Relaxed surfaces of Ba4W3S7 (Fm-3m)

Miller indices refer to the conventional cell with roughly a = 14.3 Å. A slab's termination, or an adsorbate's site, needn't be the most stable one. Unless it was free, the lattice is the bulk crystal's, which may come from another functional.

A (100) slab (16 Ba, 28 S and 12 W atoms), relaxed in r2SCAN:
56
Lattice="10.1449 0 0 0 10.1449 0 0 0 28.511" pbc="T T F"
S 0 0 7.482
Ba 2.927 0 8.549
Ba 7.218 0 8.549
Ba 0 2.927 8.549
Ba 0 7.218 8.549
S 5.072 2.554 8.877
S 2.554 5.072 8.877
W 5.072 5.072 8.9
S 7.591 5.072 8.877
S 5.072 7.591 8.877
S 1.945 1.945 10.614
S 8.2 1.945 10.614
S 1.945 8.2 10.614
S 8.2 8.2 10.614
W 3.743 3.743 10.702
W 6.402 3.743 10.702
W 3.743 6.402 10.702
W 6.402 6.402 10.702
S 5.072 2.501 12.523
S 2.501 5.072 12.523
S 7.644 5.072 12.523
S 5.072 7.644 12.523
W 5.072 5.072 12.59
Ba 2.929 0 12.714
Ba 7.216 0 12.714
Ba 0 2.929 12.714
Ba 0 7.216 12.714
S 0 0 13.397
S 5.072 5.072 15.114
Ba 5.072 2.144 15.797
Ba 2.144 5.072 15.797
Ba 8.001 5.072 15.797
Ba 5.072 8.001 15.797
W 0 0 15.921
S 2.572 0 15.988
S 7.573 0 15.988
S 0 2.572 15.988
S 0 7.573 15.988
W 1.329 1.329 17.809
W 8.816 1.329 17.809
W 1.329 8.816 17.809
W 8.816 8.816 17.809
S 3.128 3.128 17.897
S 7.017 3.128 17.897
S 3.128 7.017 17.897
S 7.017 7.017 17.897
W 0 0 19.611
S 2.519 0 19.634
S 7.626 0 19.634
S 0 2.519 19.634
S 0 7.626 19.634
Ba 5.072 2.146 19.962
Ba 2.146 5.072 19.962
Ba 7.999 5.072 19.962
Ba 5.072 7.999 19.962
S 5.072 5.072 21.03
